Relaxed structures: amorphous SiO2/HfO2 with an oxide layer of 75% Ag and 25% La

Each slab has the added oxide between SiO2 below and HfO2 above. Learned potentials melted, quenched and relaxed it. DFT then relaxed only its middle, for up to 12 steps.

A slab (Ag6Hf24La2O102Si24), relaxed in r2SCAN:
158
Lattice="10.5 0 0 0 10.5 0 0 0 29" pbc="T T F"
O 8.038 7.598 5.405
O 9.515 9.741 5.428
O 1.297 8.131 5.491
O 1.614 5.299 5.608
O 1.598 0.231 5.655
O 8.597 4.931 5.791
O 2.584 2.646 5.904
O 6.602 9.758 5.884
Si 8.099 9.102 6.035
Si 0.568 9.525 5.988
Si 1.216 6.733 6.331
O 4.185 0.449 6.366
O 0.085 3.268 6.403
Si 1.607 3.85 6.412
Si 8.619 6.443 6.369
Si 2.69 1.112 6.487
O 10.165 6.702 6.771
Si 9.147 3.828 6.866
O 7.977 2.748 7.032
Si 5.559 10.349 7.024
O 8.351 9.051 7.647
O 0.426 9.484 7.614
O 7.773 6.522 7.742
O 2.138 6.81 7.666
O 6.371 1.012 7.771
O 2.039 4.202 7.931
O 2.243 1.185 8.057
O 9.152 0.88 8.232
Si 7.746 1.691 8.228
O 5.19 9.317 8.256
O 9.245 4.48 8.374
Si 9.56 9.828 8.402
Si 2.451 5.575 8.679
Si 8.066 5.465 8.922
O 4.051 5.562 8.924
O 6.657 4.666 9.001
Si 2.286 0.728 9.559
Si 5.486 5.718 9.636
O 6.053 7.252 9.595
O 7.51 1.972 9.813
Si 5.597 8.831 9.769
O 3.757 1.114 10.047
O 9.802 9.633 10.034
O 1.916 9.703 10.081
O 0.944 1.352 10.316
O 2.074 5.525 10.268
O 6.604 10.007 10.274
O 8.541 5.948 10.371
Si 0.558 10.319 10.815
Si 6.924 0.973 10.983
O 4.471 8.668 10.951
O 4.891 5.373 11.122
O 3.329 3.356 11.246
Si 3.303 4.956 11.248
Si 4.034 1.915 11.418
O 5.622 1.84 11.588
Si 8.616 5.894 12.021
O 7.891 0.742 12.223
O 9.777 6.927 12.43
Ag 1.354 7.459 12.402
O 0.757 10.374 12.451
O 3.15 1.231 12.587
O 8.772 4.359 12.643
Si 4.522 8.785 12.589
O 2.811 5.569 12.669
O 7.185 6.23 12.696
O 2.954 9.152 13.034
O 5.592 9.864 13.019
Si 2.227 0.085 13.238
O 4.66 7.339 13.343
Ag 9.34 8.533 13.672
Si 3.946 5.939 13.796
Hf 6.946 4.438 13.86
O 4.978 4.721 13.91
Hf 7.035 0.462 14.12
La 10.204 2.971 14.065
O 7.145 2.47 14.309
Ag 6.895 7.754 14.619
O 8.769 10.244 14.656
O 2.001 0.549 14.759
O 0.161 5.014 14.886
O 3.22 6.077 15.214
O 1.953 3.101 15.332
O 7.196 5.438 15.473
O 6.101 9.725 15.578
Si 2.516 1.69 15.878
O 9.624 2.295 16.012
Ag 9.177 6.482 15.999
O 4.088 1.792 16.204
Hf 1.627 5.115 16.171
Ag 9.206 9.315 16.604
La 5.209 5.908 16.864
O 1.019 6.917 16.976
O 1.738 1.184 17.268
O 6.898 7.702 17.417
O 4.266 7.964 17.511
Hf 5.682 9.369 17.468
O 6.678 0.803 17.61
O 6.118 3.854 17.691
O 0.795 3.986 17.717
O 3.235 4.893 17.711
Hf 10.317 2.134 17.775
Hf 5.139 2.109 17.927
O 9.534 0.332 18.313
O 4.26 0.116 18.462
O 8.629 5.617 18.559
Hf 0.841 7.58 18.771
O 9.52 8.189 18.755
O 8.799 2.661 18.993
O 3.588 2.515 19.146
Hf 2.509 0.664 19.181
Hf 7.845 0.742 19.22
Hf 2.193 4.063 19.16
Hf 7.465 4.164 19.164
Hf 7.765 7.357 19.152
Ag 3.697 7.678 19.492
O 1.513 9.384 19.546
O 6.773 9.355 19.524
O 1.131 2.246 19.676
O 6.388 2.266 19.745
O 1.247 5.866 19.732
O 6.342 5.886 19.727
O 2.47 0.599 21.333
O 7.72 0.598 21.337
O 2.467 4.099 21.335
O 7.72 4.098 21.339
O 2.47 7.599 21.332
O 7.721 7.597 21.337
O 5.192 0.599 21.529
O 10.441 0.598 21.526
O 5.19 4.096 21.529
O 10.44 4.099 21.53
O 5.194 7.597 21.528
O 10.441 7.599 21.529
Hf 1.056 2.35 21.816
Hf 6.307 2.349 21.822
Hf 1.055 5.85 21.816
Hf 6.306 5.847 21.82
Hf 1.057 9.349 21.814
Hf 6.308 9.348 21.819
Hf 3.72 0.597 22.919
Hf 8.973 0.597 22.92
Hf 3.719 4.096 22.92
Hf 8.97 4.098 22.923
Hf 3.72 7.597 22.916
Hf 8.971 7.598 22.922
O 4.867 2.347 23.346
O 10.118 2.347 23.343
O 2.424 2.35 23.291
O 7.676 2.35 23.297
O 4.865 5.846 23.342
O 7.674 5.85 23.295
O 10.117 5.849 23.344
O 2.424 5.853 23.29
O 4.867 9.347 23.342
O 10.118 9.348 23.342
O 2.425 9.351 23.289
O 7.676 9.351 23.294

A slab (Ag6Hf24La2O102Si24), relaxed in r2SCAN:
158
Lattice="10.5 0 0 0 10.5 0 0 0 29" pbc="T T F"
O 3.55 8.438 5.322
O 6.117 7.909 5.383
O 0.806 8.001 5.516
O 8.722 7.001 5.554
O 2.307 5.9 5.763
Si 2.321 7.546 5.944
O 5.354 0.035 5.981
O 6.654 5.325 6.024
Si 4.986 8.916 6.008
Si 7.18 6.887 6.114
O 6.625 2.439 6.385
Si 10.06 7.42 6.42
O 7.717 10.283 6.849
Si 6.469 0.862 6.906
O 0.992 3.598 6.957
Si 6.401 3.985 6.966
Si 1.484 5.181 7.011
O 0.138 6.085 7.181
O 4.889 4.062 7.536
O 9.618 8.591 7.472
O 7.299 7.582 7.599
O 2.421 7.739 7.559
O 4.834 8.659 7.614
Si 8.091 9.01 7.837
O 7.447 4.266 8.166
O 2.571 5.163 8.237
Si 1.266 2.675 8.291
O 0.709 1.144 8.404
Si 3.432 8.661 8.409
O 2.777 10.134 8.401
O 6.251 1.048 8.53
O 2.889 2.609 8.483
Si 3.678 4.028 8.603
O 7.579 9.316 9.309
Si 1.619 0.231 9.394
O 0.489 3.466 9.504
Si 7.754 4.831 9.661
Si 6.878 0.19 9.799
O 3.482 8.092 9.911
O 0.304 9.985 10.043
O 4.191 4.065 10.125
O 8.865 5.968 10.122
O 6.35 5.465 10.167
O 8.416 3.505 10.393
O 8.202 0.747 10.587
O 2.412 0.954 10.605
Si 9.999 3.296 10.766
O 5.656 10.438 10.793
Si 9.727 0.259 11.039
Si 5.099 4.991 11.091
O 10.231 1.807 11.408
Si 3.412 7.632 11.475
O 4.085 6.152 11.59
Si 9.348 5.938 11.712
O 10.323 4.557 11.807
O 1.919 7.662 12.098
Si 2.456 0.846 12.245
O 9.679 9.641 12.188
O 5.803 4.19 12.303
O 10.059 7.242 12.282
O 4.442 8.576 12.279
Si 5.146 10.022 12.294
O 8.021 5.688 12.633
O 1.586 10.042 12.574
O 4.026 0.615 12.726
Si 0.594 8.662 12.663
Ag 7.396 1.412 12.929
O 2.06 2.169 13.046
Ag 1.854 4.907 13.2
O 6.406 9.986 13.283
Si 6.977 4.639 13.392
Ag 7.986 8.313 13.354
O 7.827 3.328 13.845
Ag 10.452 2.69 13.985
O 0.353 8.7 14.307
O 3.488 4.587 14.623
O 6.267 5.407 14.578
O 9.474 0.539 14.7
La 2.919 2.357 15.27
Ag 5.968 8.926 15.31
Si 0.127 10.031 15.266
O 1.461 0.424 15.648
O 1.044 3.479 15.801
La 8.097 1.968 15.888
Hf 4.735 5.282 15.911
O 6.474 0.409 16.307
O 5.451 7.142 16.39
O 5.594 3.633 16.633
O 10.257 9.556 16.789
Ag 1.11 7.363 17.405
O 2.953 4.92 17.51
O 10.103 2.017 17.611
Hf 1.051 0.289 17.82
O 2.35 1.975 17.777
Hf 0.985 3.779 17.768
O 0.024 5.483 17.782
O 2.362 9.229 17.832
O 7.763 5.46 17.922
O 7.809 8.91 17.905
Hf 6.609 7.238 18.055
Hf 6.446 0.004 18.242
O 7.39 2.043 18.166
Hf 6.393 3.952 18.477
O 5.328 5.779 18.701
O 5.352 8.704 18.741
O 4.678 0.586 18.939
O 10.162 0.139 19.37
Hf 9.034 1.991 19.437
Hf 3.509 5.346 19.39
Hf 9.228 5.545 19.399
Hf 3.511 9.106 19.405
Hf 3.43 2.017 19.507
O 4.785 3.5 19.545
O 10.155 3.682 19.509
Hf 9.055 8.914 19.535
O 10.193 7.347 19.573
O 2.806 7.217 19.844
O 7.632 0.192 19.94
O 2.312 0.278 19.949
O 2.244 3.764 19.876
O 7.632 7.224 19.936
O 7.708 3.764 20.003
O 3.565 1.991 21.596
O 8.815 1.988 21.594
O 3.566 5.48 21.594
O 8.815 5.485 21.593
O 3.569 8.981 21.59
O 8.821 8.983 21.593
O 1.036 1.984 21.785
O 6.286 1.985 21.788
O 1.037 5.483 21.785
O 6.287 5.483 21.79
O 1.041 8.984 21.792
O 6.292 8.982 21.782
Hf 2.152 0.235 22.075
Hf 7.404 0.235 22.07
Hf 2.156 3.734 22.076
Hf 7.405 3.734 22.076
Hf 2.156 7.232 22.072
Hf 7.407 7.233 22.076
Hf 4.818 1.984 23.181
Hf 10.067 1.984 23.179
Hf 4.818 5.482 23.182
Hf 10.069 5.483 23.179
Hf 4.821 8.981 23.174
Hf 10.068 8.982 23.181
O 3.521 0.236 23.545
O 8.769 0.237 23.547
O 3.525 7.234 23.544
O 0.712 0.235 23.604
O 5.962 0.231 23.595
O 0.716 3.731 23.602
O 3.522 3.741 23.555
O 5.966 3.73 23.606
O 8.773 3.741 23.552
O 0.717 7.231 23.602
O 5.967 7.235 23.602
O 8.775 7.236 23.551

A slab (Ag6Hf24La2O102Si24), relaxed in r2SCAN:
158
Lattice="10.5 0 0 0 10.5 0 0 0 29" pbc="T T F"
O 10.174 3.996 5.311
O 0.719 6.55 5.379
O 10.313 9.225 5.472
O 7.575 3.194 5.613
O 9.475 1.37 5.702
O 2.319 4.42 5.69
O 6.128 1.006 5.789
Si 0.816 5 5.943
Si 9.132 2.937 6.02
O 4.923 3.544 5.964
Si 0.765 8.012 6.083
O 2.261 8.677 6.143
O 4.152 6.164 6.232
Si 6.217 2.586 6.29
Si 10.264 0.127 6.356
O 5.412 8.695 6.366
O 3.888 0.28 6.542
Si 3.755 4.588 6.462
O 1.303 0.606 6.572
Si 5.433 10.312 6.683
Si 2.505 10.096 6.945
Si 4.936 7.294 7.108
O 0.504 5.069 7.541
O 9.269 3.171 7.624
O 6.242 6.45 7.555
O 0.287 7.834 7.627
O 9.679 10.195 7.819
O 6.409 2.52 7.915
O 3.454 4.271 8.026
O 8.171 8.088 7.977
O 6.099 10.469 8.166
Si 9.75 4.507 8.409
O 4.032 7.667 8.412
Si 9.619 8.668 8.377
O 8.523 5.543 8.535
Si 7.463 6.754 8.548
O 2.544 9.824 8.537
Si 6.594 1.3 8.977
Si 3.257 8.664 9.407
O 8.046 1.052 9.618
Si 3.783 4.133 9.56
O 10.266 4.074 9.868
O 9.832 8.537 9.946
O 2.67 3.151 10.046
O 7.013 6.982 10.084
O 5.543 1.642 10.207
O 2.134 7.866 10.251
O 4.356 9.242 10.428
O 4.715 4.896 10.512
Si 8.314 1.099 11.241
Si 10.233 3.312 11.295
O 0.889 2.168 11.472
Si 2.468 2.51 11.543
Si 9.64 8.93 11.493
O 9.462 0.017 11.631
O 8.837 2.596 11.56
O 3.565 1.421 11.739
Si 7.103 7.158 11.695
Si 5.333 1.283 11.891
Si 1.89 7.74 11.851
O 6.998 0.813 12.045
Si 4.568 8.956 12.016
O 8.329 8.17 12.06
O 1.913 6.186 12.224
O 5.658 7.75 12.199
O 0.476 8.421 12.266
O 10.494 4.431 12.432
O 7.268 5.797 12.545
O 2.606 3.774 12.601
O 3.161 8.395 12.6
O 5.011 10.309 12.695
O 5.466 2.557 12.968
La 5.097 4.791 13.021
Si 1.434 4.876 13.04
Ag 8.737 6.135 14.133
O 1.351 5.044 14.587
Ag 5.619 1.227 14.807
O 4.1 5.508 14.954
O 2.371 9.591 15.108
Ag 3.531 7.666 15.319
Ag 0.776 8.331 15.357
O 2.881 2.562 15.618
O 9.791 6.931 15.796
Hf 2.695 4.473 16.036
Hf 2.98 0.618 16.193
Ag 7.713 7.729 16.172
O 4.886 10.306 16.245
O 1.147 5.016 17.251
O 1.499 0.357 17.49
Ag 10.204 3.001 17.578
Hf 10.205 6.43 17.743
O 3.805 4.606 17.793
O 8.924 4.974 17.913
O 6.477 8.14 17.908
O 9.157 1.048 18.045
O 3.948 8.232 18.038
O 3.867 1.29 18.052
O 6.377 1.381 18.082
O 9.349 8.399 18.055
O 6.265 4.772 18.157
Hf 5.309 10.019 18.262
Hf 5.2 3.01 18.547
Hf 5.242 6.512 18.512
Hf 10.388 10.091 18.46
O 1.288 7.102 18.925
O 1.284 2.57 19.309
La 2.069 4.679 19.527
Hf 2.55 1.176 19.611
Hf 7.862 1.354 19.594
Hf 7.866 4.736 19.615
Hf 7.916 8.232 19.625
Hf 2.701 8.286 19.637
O 6.788 9.966 19.675
O 1.427 9.914 19.829
O 6.612 3.038 19.948
O 6.651 6.581 19.911
O 3.898 6.536 20.044
O 9.223 6.497 19.997
O 4.05 9.989 19.995
O 3.893 2.916 20.075
O 9.09 3.057 20.092
O 9.232 10.003 20.139
O 2.807 1.258 21.738
O 8.057 1.26 21.743
O 2.798 4.744 21.741
O 8.048 4.744 21.743
O 2.805 8.248 21.74
O 8.057 8.248 21.741
O 0.081 1.25 21.933
O 5.332 1.253 21.936
O 0.074 4.746 21.937
O 5.324 4.752 21.942
O 0.081 8.244 21.929
O 5.327 8.249 21.936
Hf 4.211 3.001 22.228
Hf 9.457 2.997 22.229
Hf 4.211 6.499 22.228
Hf 9.463 6.495 22.225
Hf 4.216 10.002 22.224
Hf 9.467 9.997 22.223
Hf 1.548 1.249 23.321
Hf 6.799 1.252 23.325
Hf 1.543 4.744 23.325
Hf 6.794 4.749 23.328
Hf 1.547 8.245 23.321
Hf 6.797 8.249 23.323
O 2.835 2.998 23.699
O 8.085 3 23.704
O 2.835 6.497 23.696
O 8.087 6.497 23.694
O 0.4 9.995 23.748
O 2.839 10.001 23.689
O 8.09 10.002 23.69
O 0.393 2.996 23.755
O 5.643 3 23.757
O 0.396 6.498 23.753
O 5.646 6.504 23.758
O 5.651 10 23.751

A slab (Ag6Hf24La2O102Si24), relaxed in r2SCAN:
158
Lattice="10.5 0 0 0 10.5 0 0 0 29" pbc="T T F"
O 3.506 0.895 5.327
O 6.03 0.002 5.455
O 0.724 1.404 5.478
O 8.492 1.073 5.555
O 3.828 8.836 5.766
Si 4.524 10.298 5.99
Si 2.151 1.126 6.21
Si 9.848 1.529 6.335
O 1.508 7.546 6.328
Si 7.138 0.727 6.4
O 4.62 3.964 6.44
O 7.426 4.479 6.384
O 1.972 4.996 6.537
O 9.909 5.659 6.618
O 9.697 3.078 6.741
Si 2.565 8.672 6.811
O 1.912 10.171 6.932
O 6.497 2.115 6.971
Si 6.124 3.7 7.043
Si 0.924 6.165 7.002
O 2.488 2.455 7.106
Si 3.104 3.962 7.107
Si 8.919 4.444 7.09
O 4.598 0.019 7.628
O 9.974 0.565 7.648
O 7.571 10.186 7.584
O 3.237 8.404 8.285
Si 8.942 10.105 8.466
O 6.092 4.233 8.586
O 3.309 4.565 8.572
O 0.801 6.593 8.571
O 8.658 4.427 8.708
O 9.435 8.549 8.7
Si 4.135 9.627 8.913
Si 0.072 7.689 9.545
Si 7.344 4.103 9.622
O 4.063 2.537 9.826
O 5.278 8.961 9.788
O 3.26 0.097 9.893
O 8.93 0.215 9.958
Ag 0.569 1.508 10.075
O 7.5 2.583 10.13
Si 3.379 3.967 10.07
O 0.957 8.854 10.345
O 1.87 3.624 10.639
O 5.699 0.837 10.727
Si 4.137 1.205 10.705
O 10.056 6.726 10.74
O 6.984 5.007 10.908
O 4.234 4.869 11.067
O 7.442 8.892 11.175
Si 5.817 8.611 11.29
Si 6.793 1.833 11.386
O 5.552 7.043 11.385
Si 8.461 10.094 11.416
O 9.899 3.29 11.693
Si 5.61 5.486 11.705
Si 0.903 3.662 12.002
Si 0.774 9.172 11.971
O 7.872 0.881 12.171
O 3.588 1.461 12.175
O 9.743 9.608 12.211
Si 0.057 6.457 12.268
O 6.271 2.822 12.491
O 1.058 5.204 12.543
O 5.243 9.331 12.599
O 1.654 10.376 12.57
O 0.946 7.756 12.735
O 1.486 2.583 13.069
O 9.167 6.22 13.052
Si 2.359 1.229 13.217
O 5.677 5.283 13.29
La 8.266 3.626 13.65
Ag 6.752 8.684 14.063
Ag 5.012 2.061 14.344
Ag 4.01 9.296 14.441
O 2.944 1.082 14.695
Si 8.969 6.612 14.683
O 8.651 8.175 14.872
O 7.779 5.584 15.017
O 9.659 2.862 15.178
O 3.369 4.818 15.342
Hf 5.636 5.237 15.307
O 10.437 6.226 15.256
O 6.506 3.279 15.472
O 2.756 7.771 15.546
Ag 6.443 0.297 15.807
Hf 1.85 6.004 15.769
O 5.767 7.091 16.002
Ag 10.008 9.103 16.366
La 2.972 2.774 16.962
Hf 9.874 3.02 17.074
O 1.047 4.389 17.068
O 5.036 1.669 17.21
O 5.146 4.464 17.28
O 7.714 9.457 17.261
O 1.383 9.629 17.334
O 4.67 9.575 17.285
O 8.247 4.279 17.427
Hf 2.948 8.421 17.473
O 8.392 1.678 17.611
Hf 6.186 8.159 17.645
O 0.822 1.777 17.682
Hf 6.636 2.908 17.711
O 1.973 6.648 17.692
O 4.388 7.275 18.477
O 6.806 6.607 18.723
Hf 8.07 0.112 18.897
Hf 1.312 0.292 18.938
Hf 4.735 0.404 18.934
O 10 6.582 18.853
O 3.069 1.502 18.975
Hf 1.071 5.342 18.95
Hf 4.877 5.457 19.004
Hf 8.412 5.477 19.016
O 6.481 1.458 19.23
O 3.036 4.521 19.324
O 10.035 4.023 19.413
O 6.39 9.393 19.443
O 2.965 9.457 19.404
O 9.946 9.979 19.401
O 6.514 4.138 19.459
O 1.244 0.143 21.091
O 4.739 0.141 21.095
O 8.243 0.142 21.097
O 1.245 5.392 21.087
O 4.73 5.393 21.087
O 8.235 5.392 21.083
O 1.244 2.866 21.29
O 4.742 2.865 21.288
O 8.246 2.867 21.285
O 1.238 8.117 21.283
O 4.738 8.117 21.288
O 8.239 8.116 21.28
Hf 2.993 3.983 21.576
Hf 6.492 3.982 21.569
Hf 9.996 3.981 21.572
Hf 2.988 9.234 21.576
Hf 6.49 9.234 21.579
Hf 9.99 9.234 21.575
Hf 1.244 1.395 22.679
Hf 4.744 1.396 22.679
Hf 8.245 1.399 22.679
Hf 1.238 6.648 22.672
Hf 4.736 6.644 22.673
Hf 8.237 6.646 22.668
O 9.997 0.103 23.049
O 2.989 5.354 23.049
O 6.485 5.353 23.038
O 9.989 5.356 23.039
O 2.991 0.103 23.051
O 6.492 0.104 23.052
O 2.995 2.546 23.106
O 6.496 2.546 23.098
O 9.993 2.546 23.105
O 2.985 7.796 23.102
O 6.49 7.793 23.101
O 9.986 7.796 23.099

A slab (Ag6Hf24La2O102Si24), relaxed in r2SCAN:
158
Lattice="10.5 0 0 0 10.5 0 0 0 29" pbc="T T F"
O 4.682 3.587 5.391
O 3.889 1.062 5.475
O 7.399 4.626 5.503
O 5.248 6.187 5.469
O 4.439 8.883 5.565
O 2.062 2.992 5.828
O 0.279 1.008 5.908
Si 5.783 4.693 5.886
Si 3.622 2.554 6.114
O 9.86 3.636 6.079
O 9.553 6.292 6.237
O 8.658 9.953 6.164
Si 5.192 7.603 6.263
Si 4.602 10.347 6.272
O 6.201 0.14 6.44
Si 0.587 2.57 6.4
Si 8.778 4.847 6.403
O 6.732 8.081 6.54
O 0.325 8.695 6.675
Si 10.162 10.208 6.705
Si 7.301 9.563 6.943
Si 10.303 7.266 7.329
O 5.727 4.439 7.479
O 4.367 7.405 7.634
O 3.867 2.398 7.734
O 4.069 10.345 7.818
O 1.017 6.368 7.945
O 0.714 2.523 8.015
O 8.222 4.952 7.95
O 10.142 0.188 8.259
O 7.586 9.566 8.545
Si 6.739 4.906 8.636
O 9.318 7.638 8.573
Si 4.22 1.172 8.76
Si 10.347 1.604 9.026
O 8.856 2.203 9.095
Si 4.479 6.776 9.107
O 5.984 6.171 9.275
O 2.739 0.919 9.44
O 3.147 5.853 9.384
Si 1.596 6.386 9.462
Si 8.619 8.768 9.529
O 6.92 3.853 9.838
O 1.577 7.964 9.841
O 5.185 1.232 10.056
Si 8.22 3.026 10.32
O 4.434 7.896 10.285
O 9.865 9.413 10.381
O 0.558 1.593 10.498
O 0.659 5.602 10.535
Si 1.996 0.898 10.839
O 7.656 8.367 10.754
O 9.389 3.856 11.021
Si 0.732 8.724 10.985
O 7.698 1.921 11.353
O 1.631 9.975 11.502
Si 4.689 0.874 11.61
Si 9.924 5.274 11.596
O 8.52 6.128 11.556
O 3.16 1.444 11.86
Si 4.675 8.156 11.871
O 4.875 9.808 11.958
Si 7.659 7.412 12.064
O 0.369 7.784 12.198
O 6.039 7.311 12.333
O 5.526 1.759 12.693
Si 7.118 2.181 12.823
O 3.559 7.641 12.901
Ag 9.701 10.016 13.029
O 10.422 5.128 13.135
O 7.304 3.593 13.521
O 8.283 7.88 13.475
O 7.851 0.989 13.648
La 1.536 6.895 13.988
Ag 5.21 6.611 14.643
O 0.328 8.692 14.845
Ag 4.759 1.562 14.86
La 8.831 4.512 14.967
Ag 1.421 10.495 15.059
Si 8.171 1.047 15.26
Hf 8.96 8.076 15.389
O 9.25 2.228 15.532
O 8.548 10.005 15.488
Ag 2.934 3.631 15.637
O 3.16 5.786 15.646
O 10.197 6.345 15.812
O 7.192 6.601 15.801
O 2.834 1.499 15.904
O 6.792 1.465 16.026
Ag 10.454 1.132 17.215
O 8.826 7.86 17.451
O 1.395 4.839 17.649
O 5.246 4.95 17.567
Hf 3.256 5.975 17.624
O 1.625 10.14 17.617
O 8.536 5.109 17.683
O 5.05 10.158 17.661
Hf 3.26 0.825 17.772
Hf 6.778 6.374 17.763
O 8.382 0.158 17.942
Hf 10.386 6.398 17.925
Hf 6.601 1.016 17.998
O 4.821 2.203 18.088
O 1.822 7.357 18.075
O 4.686 7.368 18.08
O 10.126 2.704 18.91
O 2.434 2.103 19.001
O 7.032 2.64 19.125
Hf 5.194 3.803 19.201
O 6.93 7.857 19.156
Hf 1.368 9.058 19.249
Hf 8.624 9.127 19.165
Hf 1.349 3.657 19.269
Hf 8.603 3.863 19.288
Hf 5.152 8.93 19.256
O 10.24 7.798 19.414
O 3.345 4.865 19.541
O 6.772 5.131 19.698
O 10.267 5.16 19.737
O 3.307 9.927 19.659
O 6.66 10.311 19.762
O 10.319 10.273 19.783
O 1.528 3.864 21.375
O 5.026 3.864 21.375
O 8.522 3.866 21.378
O 1.537 9.115 21.371
O 5.038 9.114 21.376
O 8.533 9.116 21.372
O 1.53 1.144 21.565
O 5.031 1.143 21.572
O 8.53 1.146 21.569
O 1.531 6.393 21.569
O 5.033 6.394 21.571
O 8.532 6.394 21.57
Hf 3.28 0.03 21.855
Hf 6.781 0.03 21.858
Hf 10.28 0.031 21.851
Hf 3.281 5.28 21.856
Hf 6.78 5.279 21.859
Hf 10.28 5.28 21.858
Hf 1.528 2.615 22.958
Hf 5.027 2.618 22.96
Hf 8.527 2.616 22.962
Hf 1.534 7.868 22.957
Hf 5.035 7.867 22.962
Hf 8.534 7.867 22.959
O 3.276 3.915 23.332
O 6.771 3.912 23.335
O 10.273 3.912 23.332
O 3.285 9.166 23.332
O 6.787 9.163 23.334
O 10.283 9.163 23.324
O 3.275 1.472 23.381
O 6.779 1.469 23.386
O 10.28 1.469 23.382
O 3.283 6.723 23.381
O 6.785 6.72 23.386
O 10.284 6.721 23.385

A slab (Ag6Hf24La2O102Si24), relaxed in r2SCAN:
158
Lattice="10.5 0 0 0 10.5 0 0 0 29" pbc="T T F"
O 6.337 0.711 5.424
O 6.951 3.549 5.355
O 4.456 2.57 5.725
O 8.089 6.135 5.68
O 9.718 8.455 5.737
Si 6.037 2.273 5.866
O 7.079 8.586 5.907
O 1.895 8.942 5.889
O 0.237 0.528 6.031
Si 7.242 4.876 6.327
Si 8.378 7.651 6.272
Si 0.393 9.435 6.33
Si 6.135 9.835 6.346
O 2.039 2.406 6.362
O 3.613 6.975 6.416
O 4.548 9.423 6.396
O 5.799 5.492 6.72
Si 3.227 8.515 6.744
Si 0.662 1.818 6.938
O 9.952 2.892 6.853
Si 3.451 2.865 6.981
O 3.433 4.455 7.263
Si 4.321 5.8 7.286
O 6.229 2.314 7.464
O 8.01 4.345 7.671
O 6.647 10.227 7.843
O 8.595 7.397 7.86
O 0.296 9.447 7.943
Si 8.977 3.139 8.135
O 2.76 8.645 8.318
O 3.767 2.085 8.398
Si 6.831 1.205 8.464
O 0.946 1.65 8.548
O 8.358 1.677 8.566
O 4.397 6.359 8.783
Si 1.286 8.733 9.005
O 0.512 7.299 9.182
Si 9.347 7.385 9.328
O 9.883 3.458 9.466
O 5.917 1.351 9.807
Si 0.79 2.683 9.767
Si 4.327 1.742 9.884
O 1.887 3.853 9.922
O 8.746 6.13 10.15
O 9.04 8.745 10.216
O 6.253 5.182 10.254
Si 4.918 6.123 10.284
O 3.425 0.508 10.386
O 1.328 9.514 10.403
O 0.991 1.633 11.009
O 4.09 2.934 10.957
O 5.239 7.525 11.041
Si 2.001 0.296 11.131
Si 7.649 5.372 11.111
O 3.684 5.477 11.101
Si 2.924 4.059 11.182
O 8.286 4.066 11.758
Si 8.826 9.004 11.819
Ag 8.67 1.971 11.906
O 7.219 8.967 12.077
O 7.184 6.369 12.32
Si 6.259 7.695 12.298
O 2.063 4.025 12.536
Ag 10.359 4.46 12.45
O 9.259 10.433 12.511
O 9.618 7.786 12.584
O 2.191 0.028 12.678
Ag 1.147 2.206 13.577
O 5.532 7.88 13.72
Ag 2.34 5.536 14.247
Si 9.617 7.356 14.194
O 8.918 5.925 14.525
La 1.575 9.334 14.469
Hf 8.785 0.338 14.624
O 0.693 7.159 14.607
O 6.876 0.767 14.685
O 9.223 2.557 14.934
O 4.58 5.663 14.914
O 9.116 8.779 14.876
Si 4.725 7.253 14.955
O 3.347 8.05 15.11
O 0.406 0.661 15.151
O 1.475 3.404 15.743
Hf 8.504 4.323 15.736
O 6.732 3.456 15.952
O 4.251 0.153 16.127
Hf 5.726 1.568 16.064
O 4.143 2.913 16.328
O 5.322 7.592 16.449
O 8.867 0.534 16.639
Hf 10.43 2.021 16.655
Ag 0.924 5.941 16.655
Si 2.649 3.231 16.838
La 5.45 5.089 17.053
O 7.793 5.769 17.132
Hf 3.931 9.003 17.077
O 9.663 3.778 17.243
O 2.039 8.621 17.638
O 1.915 1.996 17.702
O 2.844 4.633 17.722
O 6.53 1.197 17.844
O 7.272 8.64 18.106
Hf 8.601 7.089 18.394
Hf 8.382 10.373 18.459
O 10.03 1.323 18.739
O 10.497 6.542 18.675
O 9.742 8.953 18.862
O 4.609 9.391 18.879
O 4.868 6.442 19.144
O 4.84 3.49 19.258
Hf 1.124 8.219 19.338
Hf 1.271 1.503 19.61
Ag 9.665 4.364 19.624
Hf 5.9 8.142 19.61
Hf 6.078 1.973 19.657
Hf 3.448 4.964 19.655
O 7.553 3.058 20.045
O 7.559 6.835 20.024
O 1.882 10.181 20.006
O 2.168 3.283 20.1
O 2.305 6.683 20.066
O 7.181 10.432 20.085
O 0.805 1.476 21.698
O 6.053 1.477 21.705
O 0.805 4.977 21.699
O 6.054 4.976 21.705
O 0.805 8.476 21.7
O 6.055 8.476 21.704
O 3.332 1.471 21.9
O 8.58 1.472 21.9
O 3.332 4.972 21.898
O 8.581 4.973 21.899
O 3.333 8.472 21.896
O 8.582 8.471 21.901
Hf 2.22 3.222 22.183
Hf 7.468 3.222 22.189
Hf 2.219 6.722 22.183
Hf 7.468 6.722 22.189
Hf 2.22 10.222 22.184
Hf 7.469 10.221 22.189
Hf 4.805 1.47 23.29
Hf 10.057 1.471 23.284
Hf 4.804 4.971 23.289
Hf 10.056 4.971 23.285
Hf 4.804 8.47 23.288
Hf 10.057 8.47 23.287
O 0.852 3.223 23.655
O 3.659 3.222 23.711
O 6.1 3.223 23.663
O 8.912 3.222 23.711
O 0.852 6.724 23.657
O 3.659 6.721 23.71
O 6.1 6.724 23.663
O 8.911 6.721 23.713
O 0.852 10.225 23.657
O 3.66 10.221 23.711
O 6.1 10.223 23.661
O 8.912 10.221 23.712
